Relaxed surfaces of CsZn3CdGa3Al2Se9Te3 (P1)

Miller indices refer to the conventional cell with roughly a = 9.0 Å, b = 9.0 Å, c = 9.0 Å, alpha = 107.1°, beta = 107.6°, gamma = 107.8°. A slab's termination, or an adsorbate's site, needn't be the most stable one. Unless it was free, the lattice is the bulk crystal's, which may come from another functional.

A (010) slab (4 Al, 2 Cd, 2 Cs, 6 Ga, 18 Se, 6 Te and 6 Zn atoms), relaxed in r2SCAN+rVV10 with the first 20 atoms held:
44
Lattice="8.9453 0 0 2.6667 8.6265 0 0 0 31.8166" pbc="T T F"
Se 7.06 6.153 12.436
Cd 2.657 2.047 12.948
Te 7.195 0.654 13.108
Se 9.573 3.591 13.669
Ga 7.886 7.804 14.001
Se 3.519 6.348 14.189
Se 3.619 0.661 14.958
Al 10.525 5.231 15.075
Cs 6.177 3.709 15.244
Se 8.77 6.597 15.946
Zn 4.371 8.029 15.87
Se 8.865 0.947 16.447
Te 2.718 3.763 16.98
Zn 9.829 8.216 17.579
Se 5.335 6.7 17.679
Se 5.278 1.055 18.21
Ga 0.8 2.339 18.179
Te 7.806 3.994 18.653
Ga 3.452 5.617 18.694
Zn 6.192 8.376 19.285
Se 5.246 6.048 8.784
Te 5.422 0.137 9.055
Zn 6.791 4.487 9.245
Se 8.251 2.965 9.998
Zn 3.828 4.924 10.429
Se 10.697 6.065 10.526
Ga 6.365 7.533 10.515
Te 1.611 0.39 10.934
Ga 6.273 1.704 10.879
Zn 8.993 4.757 11.676
Se 4.741 3.319 11.876
Al 2.638 7.466 12.264
Se 10.749 7.102 19.507
Al 6.169 2.419 19.94
Se 1.658 1.227 20.1
Cd 8.918 5.59 20.713
Te 4.439 4.284 20.771
Se 6.807 7.138 21.341
Ga 2.389 2.913 21.773
Se 6.917 1.435 21.952
Al 4.816 0.523 22.286
Se 9.826 4.376 22.772
Cs 3.283 7.474 22.83
Se 3.215 1.542 23.587

A (010) slab (4 Al, 2 Cd, 2 Cs, 6 Ga, 18 Se, 6 Te and 6 Zn atoms), relaxed in r2SCAN+rVV10 with the first 18 atoms held:
44
Lattice="8.9453 0 0 2.6667 8.6265 0 0 0 31.2398" pbc="T T F"
Te 7.195 0.654 12.532
Se 9.573 3.591 13.092
Ga 7.886 7.804 13.425
Se 3.519 6.348 13.612
Se 3.619 0.661 14.382
Al 10.525 5.231 14.498
Cs 6.177 3.709 14.667
Zn 4.371 8.029 15.293
Se 8.77 6.597 15.37
Se 8.865 0.947 15.87
Te 2.718 3.763 16.403
Zn 9.829 8.216 17.002
Se 5.335 6.7 17.102
Se 5.278 1.055 17.633
Ga 0.8 2.339 17.602
Te 7.806 3.994 18.077
Ga 3.452 5.617 18.118
Zn 6.192 8.376 18.708
Te 5.425 0.143 8.529
Se 5.851 5.244 8.629
Se 7.487 3.603 9.314
Se 10.74 5.936 9.92
Ga 6.446 7.375 9.92
Zn 3.873 4.78 10.046
Te 1.574 0.195 10.176
Ga 6.042 1.8 10.389
Zn 8.91 4.797 11.117
Se 4.508 3.171 11.588
Al 2.594 7.406 11.652
Se 7.028 6.18 11.922
Cd 2.402 1.759 12.365
Se 10.758 7.109 18.942
Al 6.171 2.417 19.362
Se 1.652 1.217 19.524
Cd 8.922 5.599 20.131
Te 4.434 4.279 20.192
Se 6.809 7.143 20.756
Ga 2.384 2.896 21.198
Se 6.929 1.421 21.37
Al 4.82 0.521 21.715
Se 9.784 4.342 22.192
Cs 3.353 7.392 22.329
Se 3.227 1.545 23.017
Zn 6.634 4.544 23.239

A (1-10) slab (4 Al, 2 Cd, 2 Cs, 6 Ga, 18 Se, 6 Te and 6 Zn atoms), relaxed in r2SCAN+rVV10 with the first 17 atoms held:
44
Lattice="9.0293 0 0 3.7253 9.0755 0 0 0 30.4086" pbc="T T F"
Ga 1.886 3.578 12.758
Se 2.778 5.864 12.778
Se 6.992 0.772 13.209
Zn 9.948 7.53 13.197
Cs 6.303 4.404 13.778
Te 5.55 8.074 14.349
Se 9.971 3.34 14.933
Cd 8.931 0.931 14.986
Se 9.105 6.874 15.422
Se 4.566 1.743 16.025
Al 7.532 8.542 15.977
Se 3.695 5.565 16.504
Zn 2.709 3.335 16.652
Zn 10.869 7.097 17.086
Se 8.055 0.265 17.396
Te 7.274 4.104 17.514
Al 6.207 1.681 17.786
Se 2.76 2.312 8.146
Se 11.033 6.253 8.832
Al 1.623 3.937 9.167
Se 6.333 1.032 9.27
Zn 4.47 2.648 9.846
Zn 9.533 7.885 9.885
Se 5.507 4.791 10.143
Te 4.669 8.667 10.203
Al 3.747 6.198 10.585
Ga 7.978 1.092 11.041
Te 8.871 3.612 11.052
Se 8.093 7.196 11.609
Ga 6.499 8.957 12.095
Se 3.703 2.09 12.218
Te 6.224 8.152 18.245
Ga 5.302 5.672 18.264
Se 1.708 2.649 18.769
Se 9.993 6.635 19.412
Ga 9.151 4.339 19.51
Zn 3.755 3.055 19.874
Se 5.438 1.325 20.029
Ga 8.151 8.131 20.03
Se 4.389 5.27 20.471
Cs 12.635 8.917 21.021
Cd 6.733 5.512 21.725
Te 8.588 3.567 21.877
Se 7.171 7.999 22.147

A (110) slab (6 Al, 3 Cd, 3 Cs, 9 Ga, 27 Se, 9 Te and 9 Zn atoms), relaxed in r2SCAN+rVV10 with the first 24 atoms held:
66
Lattice="9.0293 0 0 0.0202 14.4647 0 0 0 29.652" pbc="T T F"
Se 8.312 5.049 12.386
Se 7.454 8.895 12.728
Se 6.483 12.886 12.978
Zn 8.247 11.223 13.205
Se 5.506 2.288 13.321
Zn 7.306 0.648 13.629
Zn 6.455 4.426 13.98
Se 4.687 6.145 13.981
Ga 5.632 8.32 14.215
Te 3.637 10.024 14.228
Te 2.928 13.961 14.176
Al 4.911 12.335 14.648
Te 1.99 3.566 14.75
Ga 3.916 1.732 15.017
Cs 1.019 7.302 15.043
Se 0.129 10.917 15.449
Se 8.075 0.641 15.947
Cd 1.005 13.328 16.11
Se 7.44 4.578 16.209
Ga 9.031 2.786 16.285
Se 6.524 8.305 16.5
Al 7.311 10.531 16.866
Se 5.67 12.291 16.924
Se 4.791 1.672 17.265
Se 1.168 1.5 8.201
Se 0.158 5.615 8.534
Se 8.218 9.509 8.92
Zn 1.416 3.636 9.072
Se 7.326 13.408 9.12
Te 6.367 2.723 9.405
Te 5.57 6.683 9.537
Ga 8.341 1.02 9.589
Zn 0.515 7.675 9.694
Zn 8.658 11.689 9.881
Te 4.549 10.719 9.998
Al 7.454 4.923 10.066
Cs 3.849 0.062 10.328
Ga 6.409 8.981 10.447
Se 2.802 3.624 11.05
Cd 3.727 6.046 11.484
Ga 2.73 10.026 11.621
Se 1.788 7.834 11.677
Se 1.117 11.822 11.765
Se 0.115 1.014 12.036
Al 0.862 3.228 12.345
Se 3.809 5.61 17.523
Zn 5.617 3.936 17.662
Se 2.94 9.634 17.703
Zn 4.614 7.859 18.017
Zn 3.849 11.815 18.543
Se 2.005 13.394 18.581
Ga 3.011 1.081 18.795
Te 0.982 2.768 18.816
Te 0.312 6.678 18.806
Ga 1.215 9.03 19.123
Al 2.316 5.014 19.263
Te 8.35 10.806 19.406
Cs 7.244 0.06 19.501
Cd 6.914 6.199 20.015
Se 6.572 3.668 20.055
Ga 6.028 10.056 20.338
Se 5.121 7.925 20.522
Se 4.797 11.896 20.793
Al 4.438 3.283 20.927
Se 3.932 1.051 21.038
Se 3.043 5.019 21.503

A (101) slab (6 Al, 3 Cd, 3 Cs, 9 Ga, 27 Se, 9 Te and 9 Zn atoms), relaxed in r2SCAN+rVV10 with the first 25 atoms held:
66
Lattice="8.9356 0 0 0.0724 14.4654 0 0 0 29.9356" pbc="T T F"
Se 7.965 5.239 12.491
Ga 0.792 3.582 12.575
Se 7.151 8.823 12.775
Te 6.026 13.072 12.955
Cd 8.092 11.221 13.329
Se 5.156 2.393 13.461
Al 6.917 0.868 13.826
Se 4.291 6.271 13.909
Zn 6.089 4.574 14.012
Ga 5.304 8.423 14.21
Te 3.302 10.128 14.236
Se 2.562 14.057 14.473
Ga 4.345 12.512 14.848
Se 1.699 3.588 14.855
Zn 3.435 1.763 15.115
Cs 0.72 7.395 15.159
Se 8.959 11.271 15.806
Se 7.882 0.784 16.022
Se 7.205 4.752 16.177
Zn 0.885 13.554 16.159
Al 8.787 3.003 16.252
Te 6.261 8.417 16.698
Se 5.275 12.537 17.076
Ga 7.038 10.88 17.16
Se 4.389 1.656 17.36
Se 0.986 1.398 8.168
Te 8.745 5.887 8.345
Se 7.903 9.65 8.977
Cd 1.376 3.709 9.065
Se 6.991 13.501 9.182
Te 6.038 2.852 9.339
Ga 7.99 1.122 9.497
Al 0.323 7.953 9.741
Se 5.243 6.753 9.877
Zn 8.403 11.824 9.911
Se 4.388 10.709 10.119
Ga 6.935 5.068 10.21
Cs 3.547 0.026 10.344
Zn 5.993 8.997 10.533
Se 2.746 3.957 11.271
Zn 3.604 6.224 11.529
Se 1.753 7.963 11.586
Al 2.711 10.21 11.581
Se 1.086 11.959 11.671
Te 8.923 1.144 12.121
Te 3.242 5.835 17.514
Cd 5.378 3.992 17.857
Se 2.544 9.78 18.028
Al 4.18 8.105 18.313
Se 1.614 13.58 18.552
Zn 3.473 12.008 18.711
Ga 2.627 1.238 18.898
Te 0.558 2.922 18.85
Se 8.782 6.869 19.131
Zn 0.59 9.101 19.141
Ga 1.632 5.253 19.479
Se 7.941 10.895 19.526
Cs 6.88 0.136 19.66
Zn 6.705 6.398 20.153
Al 5.82 10.304 20.371
Se 6.22 4.107 20.475
Se 5.043 8.077 20.615
Se 4.459 11.992 20.955
Ga 3.991 3.719 21.214
Te 3.501 1.254 21.383
Se 2.477 5.41 21.686
